Relaxed structures: R3m InGaZnO4(11-20) on Pnnm RuAs2(010)

2 cells of InGaZnO4(11-20) on 6 of RuAs2(010), with [1-10-1] along [001]; the film is strained by +2.9% and −3.7% in the plane and +0.5% along its normal. The learned potential PET-MAD placed the film on the substrate, for up to three pairs of terminations. DFT then relaxed up to 6 Å on each side of the interface, with the rest of the substrate held and the rest of the film rigid, and the same atoms of each slab alone.

The interface (96 As, 22 Ga, 22 In, 88 O, 48 Ru and 22 Zn atoms), relaxed in r2SCAN+rVV10:
298
Lattice="-8.975 0 0 -2.9917 -10.8549 0 0 0 56" pbc="T T F"
As -8.973 -6.331 7.166
As -5.981 -6.331 7.166
As -2.989 -6.331 7.166
As -8.973 -0.903 7.166
As -5.981 -0.903 7.166
As -2.989 -0.903 7.166
Ru -10.47 -8.066 8.109
Ru -7.478 -8.066 8.109
Ru -4.487 -8.066 8.109
Ru -7.478 -2.639 8.109
Ru -4.487 -2.639 8.109
Ru -1.495 -2.639 8.109
As -8.968 -9.896 8.822
As -5.976 -9.896 8.822
As -2.985 -9.896 8.822
As -8.968 -4.468 8.822
As -5.976 -4.468 8.822
As -2.985 -4.468 8.822
As -10.464 -7.206 10.291
As -7.473 -7.206 10.291
As -4.481 -7.206 10.291
As -7.473 -1.778 10.291
As -4.481 -1.778 10.291
As -1.489 -1.778 10.291
Ru -11.96 -10.845 11.104
Ru -8.969 -10.845 11.104
Ru -5.977 -10.845 11.104
Ru -8.969 -5.418 11.104
Ru -5.977 -5.418 11.104
Ru -2.985 -5.418 11.104
As -10.465 -9.082 11.933
As -7.473 -9.082 11.933
As -4.481 -9.082 11.933
As -7.473 -3.655 11.933
As -4.481 -3.655 11.933
As -1.49 -3.655 11.933
As -8.975 -6.353 13.363
As -5.983 -6.353 13.363
As -2.992 -6.353 13.363
As -8.975 -0.925 13.363
As -5.983 -0.925 13.363
As -2.992 -0.925 13.363
Ru -10.471 -8.141 14.19
Ru -7.479 -8.141 14.19
Ru -4.487 -8.141 14.19
Ru -7.479 -2.714 14.19
Ru -4.487 -2.714 14.19
Ru -1.496 -2.714 14.19
As -8.975 -9.93 15.017
As -5.983 -9.93 15.017
As -2.992 -9.93 15.017
As -8.975 -4.502 15.017
As -5.983 -4.502 15.017
As -2.992 -4.502 15.017
As -10.471 -7.216 16.46
As -7.479 -7.216 16.46
As -4.487 -7.216 16.46
As -7.479 -1.789 16.46
As -4.487 -1.789 16.46
As -1.496 -1.789 16.46
Ru -8.975 -5.427 17.287
Ru -5.983 -5.427 17.287
Ru -2.992 -5.427 17.287
Ru -5.983 0 17.287
Ru -2.992 0 17.287
Ru 0 0 17.287
As -10.471 -9.066 18.114
As -7.479 -9.066 18.114
As -4.487 -9.066 18.114
As -7.479 -3.639 18.114
As -4.487 -3.639 18.114
As -1.496 -3.639 18.114
As -8.975 -6.353 19.556
As -5.983 -6.353 19.556
As -2.992 -6.353 19.556
As -8.975 -0.925 19.556
As -5.983 -0.925 19.556
As -2.992 -0.925 19.556
Ru -10.471 -8.141 20.383
Ru -7.479 -8.141 20.383
Ru -4.487 -8.141 20.383
Ru -7.479 -2.714 20.383
Ru -4.487 -2.714 20.383
Ru -1.496 -2.714 20.383
As -8.975 -9.93 21.21
As -5.983 -9.93 21.21
As -2.992 -9.93 21.21
As -8.975 -4.502 21.21
As -5.983 -4.502 21.21
As -2.992 -4.502 21.21
As -10.471 -7.216 22.652
As -7.479 -7.216 22.652
As -4.487 -7.216 22.652
As -7.479 -1.789 22.652
As -4.487 -1.789 22.652
As -1.496 -1.789 22.652
Ru -8.975 -5.427 23.479
Ru -5.983 -5.427 23.479
Ru -2.992 -5.427 23.479
Ru -5.983 0 23.479
Ru -2.992 0 23.479
Ru 0 0 23.479
As -10.471 -9.066 24.306
As -7.479 -9.066 24.306
As -4.487 -9.066 24.306
As -7.479 -3.639 24.306
As -4.487 -3.639 24.306
As -1.496 -3.639 24.306
As -8.981 -6.377 25.734
As -5.984 -6.383 25.722
As -2.984 -6.361 25.742
As -8.969 -0.949 25.728
As -5.989 -0.936 25.744
As -2.992 -0.946 25.713
Ru -10.476 -8.134 26.585
Ru -7.48 -8.143 26.557
Ru -4.474 -8.141 26.575
Ru -7.474 -2.716 26.575
Ru -4.496 -2.722 26.589
Ru -1.495 -2.712 26.557
As -5.994 -9.938 27.345
As -8.996 -9.928 27.409
As -2.984 -9.939 27.375
As -8.976 -4.5 27.381
As -5.981 -4.526 27.369
As -2.977 -4.501 27.401
As -7.488 -7.188 28.779
As -4.462 -7.122 28.799
As -7.481 -1.752 28.826
As -4.523 -1.675 28.783
As -1.479 -1.735 28.777
As -10.485 -7.168 28.868
Ru -9.007 -10.752 29.642
Ru -5.975 -10.847 29.595
Ru -2.997 -10.796 29.578
Ru -8.969 -5.362 29.588
Ru -6.016 -5.41 29.593
Ru -2.922 -5.27 29.686
As -4.56 -9.059 30.243
As -4.511 -3.588 30.233
As -7.486 -9.05 30.362
As -7.414 -3.627 30.427
As -1.43 -3.496 30.439
As -10.53 -9.022 30.503
O -5.023 -8.287 31.772
O -4.606 -2.996 31.915
In -2.538 -0.979 32.061
Ga -7.728 -7.569 32.242
O -2.764 -5.146 32.206
O -5.796 -0.407 32.184
O -9.472 -7.025 32.28
In -4.382 -6.409 32.303
O -6.649 -6.058 32.281
Ga -6.374 -2.175 32.285
O -8.18 -1.723 32.287
Zn -9.807 -5.167 32.362
Zn -11.014 -10.659 32.457
O -3.926 -10.544 32.554
O -6.429 -10.817 33.803
Ga -8.305 -10.354 33.792
O -7.677 -8.523 33.84
Zn -10.408 -7.849 33.833
Ga -6.836 -4.928 33.842
O -8.747 -4.478 33.808
In -3.441 -3.787 33.816
O -1.963 -2.286 33.751
In -4.823 -9.265 33.887
O -3.381 -7.624 33.862
O -6.354 -3.096 33.92
Zn -8.963 -2.475 33.88
O -10.181 -9.785 33.982
O -4.925 -5.281 34.016
Zn -11.086 -10.627 35.539
O -5.646 -8.064 35.5
Ga -7.574 -7.631 35.506
O -9.508 -7.199 35.491
O -7.129 -5.792 35.517
Zn -9.564 -5.22 35.529
O -2.536 -4.928 35.487
O -4.182 -2.646 35.505
Ga -6.104 -2.176 35.529
O -8.053 -1.755 35.505
In -2.657 -1.09 35.497
O -5.574 -0.369 35.508
O -4.072 -10.418 35.569
In -4.077 -6.504 35.555
O -6.416 -10.777 37.171
Ga -8.33 -10.332 37.17
O -10.264 -9.905 37.171
In -4.866 -9.227 37.171
O -7.837 -8.5 37.171
Zn -10.321 -7.915 37.171
O -3.311 -7.661 37.171
O -4.92 -5.349 37.171
Ga -6.834 -4.904 37.17
O -8.768 -4.478 37.171
In -3.37 -3.799 37.171
O -6.341 -3.073 37.171
Zn -8.825 -2.487 37.171
O -1.815 -2.234 37.171
Zn -11.068 -10.628 38.834
O -4.058 -10.375 38.834
O -5.668 -8.063 38.834
Ga -7.582 -7.618 38.834
O -9.516 -7.192 38.834
In -4.118 -6.513 38.834
O -7.089 -5.787 38.834
Zn -9.573 -5.201 38.834
O -2.563 -4.947 38.834
O -4.173 -2.635 38.834
Ga -6.086 -2.191 38.834
O -8.02 -1.764 38.834
In -2.622 -1.085 38.834
O -5.593 -0.359 38.834
O -6.416 -10.777 40.497
Ga -8.33 -10.332 40.497
O -10.264 -9.905 40.497
In -4.866 -9.227 40.497
O -7.837 -8.5 40.497
Zn -10.321 -7.915 40.498
O -3.311 -7.661 40.497
O -4.92 -5.349 40.497
Ga -6.834 -4.904 40.497
O -8.768 -4.478 40.497
In -3.37 -3.799 40.497
O -6.341 -3.073 40.497
Zn -8.825 -2.487 40.498
O -1.815 -2.234 40.497
Zn -11.068 -10.628 42.161
O -4.058 -10.375 42.16
O -5.668 -8.063 42.161
Ga -7.582 -7.618 42.16
O -9.516 -7.192 42.16
In -4.118 -6.513 42.16
O -7.089 -5.787 42.16
Zn -9.573 -5.201 42.161
O -2.563 -4.947 42.16
O -4.173 -2.635 42.161
Ga -6.086 -2.191 42.16
O -8.02 -1.764 42.16
In -2.622 -1.085 42.16
O -5.593 -0.359 42.16
O -6.416 -10.777 43.824
Ga -8.33 -10.332 43.823
O -10.264 -9.905 43.824
In -4.866 -9.227 43.824
O -7.837 -8.5 43.824
Zn -10.321 -7.915 43.824
O -3.311 -7.661 43.824
O -4.92 -5.349 43.824
Ga -6.834 -4.904 43.823
O -8.768 -4.478 43.824
In -3.37 -3.799 43.824
O -6.341 -3.073 43.824
Zn -8.825 -2.487 43.824
O -1.815 -2.234 43.824
Zn -11.054 -10.66 45.468
O -4.025 -10.361 45.484
O -5.65 -8.032 45.481
Ga -7.574 -7.61 45.457
O -9.572 -7.223 45.53
In -4.041 -6.531 45.461
O -7.193 -5.76 45.482
Zn -9.558 -5.233 45.468
O -2.529 -4.934 45.484
O -4.154 -2.605 45.481
Ga -6.079 -2.183 45.457
O -8.076 -1.795 45.53
In -2.545 -1.104 45.461
O -5.697 -0.333 45.482
O -6.43 -10.706 46.912
O -4.934 -5.279 46.912
Ga -8.348 -10.284 47.142
O -7.834 -8.482 47.082
Ga -6.852 -4.856 47.142
O -6.338 -3.054 47.082
In -4.894 -9.234 47.199
O -3.351 -7.7 47.222
In -3.398 -3.806 47.199
O -1.855 -2.272 47.222
O -10.319 -9.96 47.256
Zn -10.323 -7.976 47.258
O -8.824 -4.532 47.256
Zn -8.827 -2.549 47.258
Zn -9.939 -5.501 48.524
Zn -8.444 -0.074 48.524
Ga -7.471 -7.426 48.641
In -4.499 -6.429 48.65
Ga -5.975 -1.998 48.641
In -3.004 -1.002 48.65
O -4.302 -10.63 48.759
O -6.716 -5.716 48.775
O -2.806 -5.202 48.759
O -5.22 -0.289 48.775
O -5.741 -8.119 48.896
O -9.291 -7.244 48.885
O -4.245 -2.691 48.896
O -7.795 -1.817 48.885

The strained slab of R3m InGaZnO4(11-20) alone (22 Ga, 22 In, 88 O and 22 Zn atoms), relaxed in r2SCAN+rVV10:
154
Lattice="-8.975 0 0 -2.9917 -10.8549 0 0 0 30.24" pbc="T T F"
O -5.734 -8.11 6.727
O -9.283 -7.229 6.735
O -4.239 -2.681 6.727
O -7.788 -1.801 6.734
O -4.29 -10.619 6.856
O -6.718 -5.71 6.851
O -2.795 -5.192 6.856
O -5.222 -0.284 6.851
Ga -7.463 -7.418 6.978
In -4.49 -6.418 6.971
Ga -5.968 -1.99 6.978
In -2.993 -0.99 6.971
Zn -9.928 -5.484 7.098
Zn -8.432 -0.056 7.098
O -10.312 -9.944 8.369
In -4.885 -9.224 8.421
Zn -10.323 -7.96 8.363
O -3.346 -7.689 8.389
O -8.816 -4.516 8.369
In -3.389 -3.796 8.421
Zn -8.828 -2.532 8.362
O -1.85 -2.261 8.39
Ga -8.34 -10.273 8.477
O -7.826 -8.472 8.537
Ga -6.844 -4.845 8.478
O -6.33 -3.044 8.537
O -6.422 -10.703 8.701
O -4.926 -5.276 8.701
O -4.022 -10.351 10.132
O -5.642 -8.023 10.134
O -9.559 -7.213 10.088
O -7.182 -5.75 10.136
O -2.526 -4.924 10.132
O -4.146 -2.596 10.134
O -8.064 -1.785 10.088
O -5.686 -0.323 10.136
Zn -11.054 -10.647 10.151
Ga -7.566 -7.599 10.161
In -4.033 -6.522 10.158
Zn -9.558 -5.22 10.151
Ga -6.07 -2.171 10.161
In -2.537 -1.094 10.158
O -6.41 -10.767 11.795
Ga -8.323 -10.322 11.794
O -10.257 -9.896 11.795
In -4.859 -9.217 11.794
O -7.83 -8.491 11.794
Zn -10.314 -7.905 11.795
O -3.304 -7.651 11.794
O -4.914 -5.339 11.795
Ga -6.827 -4.894 11.794
O -8.761 -4.468 11.795
In -3.363 -3.789 11.794
O -6.334 -3.063 11.794
Zn -8.818 -2.477 11.795
O -1.808 -2.224 11.794
Zn -11.062 -10.618 13.458
O -4.052 -10.365 13.458
O -5.662 -8.053 13.458
Ga -7.575 -7.608 13.457
O -9.509 -7.182 13.458
In -4.111 -6.503 13.458
O -7.082 -5.777 13.458
Zn -9.566 -5.191 13.458
O -2.556 -4.938 13.458
O -4.166 -2.625 13.458
Ga -6.079 -2.181 13.457
O -8.013 -1.754 13.458
In -2.615 -1.076 13.458
O -5.587 -0.349 13.458
O -6.41 -10.767 15.121
Ga -8.323 -10.322 15.12
O -10.257 -9.896 15.121
In -4.859 -9.217 15.121
O -7.83 -8.491 15.121
Zn -10.314 -7.905 15.121
O -3.304 -7.651 15.121
O -4.914 -5.339 15.121
Ga -6.827 -4.894 15.12
O -8.761 -4.468 15.121
In -3.363 -3.789 15.121
O -6.334 -3.063 15.121
Zn -8.818 -2.477 15.121
O -1.808 -2.224 15.121
Zn -11.062 -10.618 16.784
O -4.052 -10.365 16.784
O -5.662 -8.053 16.784
Ga -7.575 -7.608 16.784
O -9.509 -7.182 16.784
In -4.111 -6.503 16.784
O -7.082 -5.777 16.784
Zn -9.566 -5.191 16.784
O -2.556 -4.938 16.784
O -4.166 -2.625 16.784
Ga -6.079 -2.181 16.784
O -8.013 -1.754 16.784
In -2.615 -1.076 16.784
O -5.587 -0.349 16.784
O -6.41 -10.767 18.447
Ga -8.323 -10.322 18.447
O -10.257 -9.896 18.447
In -4.859 -9.217 18.447
O -7.83 -8.491 18.447
Zn -10.314 -7.905 18.448
O -3.304 -7.651 18.447
O -4.914 -5.339 18.447
Ga -6.827 -4.894 18.447
O -8.761 -4.468 18.447
In -3.363 -3.789 18.447
O -6.334 -3.063 18.447
Zn -8.818 -2.477 18.448
O -1.808 -2.224 18.447
Zn -11.047 -10.65 20.092
O -4.018 -10.351 20.108
O -5.643 -8.022 20.104
Ga -7.568 -7.6 20.081
In -4.034 -6.521 20.084
O -7.186 -5.75 20.106
Zn -9.551 -5.223 20.092
O -2.523 -4.924 20.108
O -4.148 -2.595 20.104
Ga -6.072 -2.173 20.081
In -2.538 -1.094 20.084
O -5.691 -0.323 20.106
O -9.565 -7.213 20.154
O -8.069 -1.785 20.154
O -6.423 -10.696 21.536
O -4.927 -5.269 21.536
O -7.827 -8.472 21.705
O -6.332 -3.044 21.705
Ga -8.341 -10.274 21.766
In -4.887 -9.224 21.822
O -3.344 -7.69 21.845
Ga -6.845 -4.846 21.766
In -3.391 -3.796 21.822
O -1.848 -2.263 21.845
O -10.313 -9.95 21.879
Zn -10.317 -7.966 21.881
O -8.817 -4.522 21.879
Zn -8.821 -2.539 21.881
Zn -9.933 -5.491 23.148
Zn -8.437 -0.064 23.148
Ga -7.464 -7.416 23.265
In -4.493 -6.419 23.273
Ga -5.968 -1.988 23.265
In -2.997 -0.992 23.273
O -4.295 -10.62 23.382
O -6.709 -5.706 23.399
O -2.8 -5.193 23.382
O -5.213 -0.279 23.399
O -5.734 -8.109 23.52
O -9.284 -7.234 23.508
O -4.238 -2.681 23.52
O -7.788 -1.807 23.508
